Relaxed surfaces of Rb2BaSiO4 (P213)

Miller indices refer to the conventional cell with roughly a = 8.3 Å. A slab's termination, or an adsorbate's site, needn't be the most stable one. Unless it was free, the lattice is the bulk crystal's, which may come from another functional.

A (100) slab (8 Ba, 32 O, 16 Rb and 8 Si atoms), relaxed in r2SCAN:
64
Lattice="8.3171 0 0 0 8.3171 0 0 0 32.3644" pbc="T T F"
Rb 0.041 8.275 8.136
O 6.527 2.854 8.418
Ba 0.587 3.752 8.493
Rb 3.777 1.605 8.901
O 2.518 7.51 9.285
Rb 5.535 5.744 9.531
O 0.318 5.978 9.518
O 2.679 4.767 9.708
O 6.195 0.494 9.782
Si 6.595 2.086 9.88
Si 1.91 6.203 10.026
O 8.216 2.125 10.273
O 5.635 2.833 10.968
O 1.881 6.387 11.659
Ba 8.029 8.104 11.808
Rb 4.039 0.004 11.946
Rb 8.21 4.333 12.067
Ba 3.768 4.323 12.282
O 5.966 5.964 12.301
O 1.094 1.115 13.494
O 3.651 2.033 13.801
Rb 6.428 2.346 13.792
Si 5.963 6.353 13.907
O 6.391 7.94 14.023
O 1.643 3.727 14.123
Si 2.079 2.145 14.286
O 4.404 6.218 14.432
Rb 1.681 6.494 14.439
O 6.985 5.398 14.764
Ba 4.304 0.236 15.925
O 2.05 1.804 15.899
Rb 8.131 0.117 16.203
Rb 3.972 4.041 16.161
Ba 0.145 3.923 16.44
O 6.208 2.355 16.466
O 2.826 7.078 17.6
Rb 5.839 5.982 17.926
O 0.245 6.258 17.932
Si 6.238 2.013 18.078
O 5.802 0.432 18.241
O 2.233 4.536 18.341
Si 1.804 6.123 18.457
Rb 2.269 1.812 18.573
O 7.809 2.126 18.564
O 5.252 3.044 18.87
O 1.808 6.512 20.064
Ba 7.926 8.153 20.083
Rb 4.052 8.143 20.298
Rb 8.197 4.155 20.419
Ba 3.87 4.372 20.556
O 6.04 6.088 20.705
O 1.476 1.326 21.396
O 4.057 2.034 22.091
Si 6.069 6.273 22.339
Si 2.436 2.072 22.485
O 2.036 3.665 22.582
O 6.837 7.709 22.657
O 4.477 6.498 22.846
Rb 1.377 6.732 22.833
O 6.677 4.965 23.08
Rb 7.936 2.554 23.463
Ba 4.745 0.406 23.871
O 2.368 1.305 23.947
Rb 4.199 4.201 24.228

A (110) slab (8 Ba, 32 O, 16 Rb and 8 Si atoms), relaxed in r2SCAN with the first 26 atoms held:
64
Lattice="8.3171 0 0 0 11.7622 0 0 0 27.0927" pbc="T T F"
Ba 8.056 0 11.706
Si 6.352 2.941 11.915
Rb 4.074 5.881 11.956
Rb 2.389 2.502 12.076
Ba 0.261 5.511 12.076
O 7.067 7.649 12.076
Si 6.124 8.983 12.076
Rb 4.243 11.642 12.076
O 7.942 2.694 12.284
O 4.534 8.614 12.323
Rb 1.769 8.822 12.514
O 5.409 2.941 13.248
O 6.559 10.046 13.262
O 1.25 0 13.844
O 2.4 4.656 13.831
Rb 5.928 5.881 14.578
O 3.784 0.247 14.809
O 0.375 6.089 14.77
Rb 6.548 0.438 15.017
Rb 0.085 3.061 15.017
Si 1.965 5.72 15.017
O 2.908 7.053 15.017
Ba 4.42 9.191 15.017
Rb 8.232 8.822 15.137
Si 2.193 0 15.178
Ba 3.897 2.941 15.386
O 2.898 10.69 8.238
O 0.811 5.833 8.434
Rb 5.76 0.01 8.706
O 3.641 6.103 8.81
Rb 0.344 9.063 8.764
O 0.474 0.144 8.962
Rb 0.301 2.929 8.998
Ba 4.264 3.408 9.306
Rb 6.584 6.444 9.304
Si 2.072 11.662 9.264
Si 2.102 5.914 9.391
O 2.858 1.339 9.466
Ba 3.767 8.801 9.643
O 2.193 4.51 10.298
O 1.868 7.152 10.474
O 6.213 9.72 10.581
O 2.063 10.769 10.682
O 5.896 1.778 10.827
O 6.236 4.37 11.068
O 2.078 10.332 16.025
O 1.737 1.162 16.266
O 6.222 3.933 16.41
O 2.054 4.983 16.512
O 6.027 7.55 16.619
O 6.352 10.193 16.794
Ba 7.926 5.902 17.45
O 7.016 1.601 17.626
Si 6.261 8.789 17.701
Si 6.23 3.041 17.828
Rb 2.426 8.258 17.789
Ba 0.105 11.295 17.787
Rb 4.459 0.011 18.095
O 4.633 2.797 18.131
Rb 4.503 5.639 18.329
O 7.799 8.6 18.283
Rb 1.602 2.931 18.387
O 4.97 8.869 18.659
O 7.057 4.013 18.855

A (111) slab (12 Ba, 48 O, 24 Rb and 12 Si atoms), relaxed in r2SCAN with the first 32 atoms held:
96
Lattice="11.7622 0 0 5.8811 10.1863 0 0 0 29.5899" pbc="T T F"
Rb 5.443 0.253 12.752
Rb 8.822 4.587 12.752
Rb 3.379 5.346 12.752
O 5.881 3.395 13.538
Rb 11.762 6.791 13.626
Rb 8.822 1.559 13.822
Rb 2.82 1.767 13.822
O 11.555 2.146 13.788
Rb 6.001 6.86 13.822
O 15.888 8.933 13.788
O 7.844 9.293 13.788
O 12.987 4.342 14.191
O 9.029 6.955 14.191
O 13.27 9.076 14.191
Si 11.924 3.302 14.908
Si 8.66 8.395 14.908
Si 14.703 8.675 14.908
Si 5.881 3.395 15.172
O 10.59 4.072 15.452
O 14.703 7.135 15.452
O 9.994 9.165 15.452
Ba 0 0 15.722
O 4.696 2.426 15.788
O 7.313 2.853 15.788
O 5.634 4.907 15.788
O 12.74 2.546 16.127
O 7.597 8.066 16.127
O 14.949 9.76 16.127
Ba 6.251 0.213 16.325
Ba 2.941 4.666 16.325
Ba 8.452 5.307 16.325
Rb 11.762 6.791 16.838
Rb 6.53 0.659 8.312
Rb 3.186 4.202 8.312
Rb 7.927 5.326 8.312
Rb 10.91 3.846 8.594
O 11.762 6.791 8.638
Rb 14.739 7.526 8.594
Rb 9.638 9.001 8.594
Rb 0 0 8.889
O 4.19 1.744 9.108
O 8.157 2.756 9.108
O 5.297 5.686 9.108
O 9.002 0.167 9.387
O 1.525 2.307 9.387
O 7.117 7.712 9.387
Si 8.795 1.635 10.137
Si 2.899 1.752 10.137
Si 5.949 6.799 10.137
Si 11.762 6.791 10.273
O 2.65 0.267 10.768
O 10.206 2.162 10.768
O 4.787 7.758 10.768
Ba 5.881 3.395 10.885
O 10.66 5.707 10.882
O 13.252 6.378 10.882
O 11.375 8.288 10.882
O 7.648 1.353 11.305
O 3.229 2.886 11.305
O 6.766 5.947 11.305
Ba 12.264 3.588 11.588
Ba 8.738 7.958 11.588
Ba 14.285 8.827 11.588
Rb 0 0 12.071
Rb 2.937 1.138 17.497
Rb 9.308 1.974 17.497
Rb 5.399 7.074 17.497
O 0 0 18.222
Rb 5.881 3.395 18.355
Rb 11.89 3.539 18.646
Rb 8.882 8.306 18.646
Rb 14.514 8.527 18.646
O 9.991 5.488 18.68
O 13.776 5.909 18.68
O 11.52 8.976 18.68
O 7.194 0.91 18.981
O 3.073 3.501 18.981
O 7.377 5.775 18.981
Si 0 0 19.85
Si 14.613 4.96 19.76
Si 8.752 5.238 19.76
Si 11.922 10.175 19.76
O 4.78 0.962 20.171
O 8.538 3.659 20.171
O 4.324 5.565 20.171
O 11.518 1.516 20.43
O 16.452 9.216 20.43
O 7.316 9.64 20.43
Ba 11.762 6.791 20.596
Ba 8.933 1.13 20.954
Ba 2.393 1.885 20.954
O 13.607 4.669 21.02
O 9.002 6.254 21.02
Ba 6.317 7.171 20.954
O 12.677 9.449 21.02
Rb 5.881 3.395 21.422
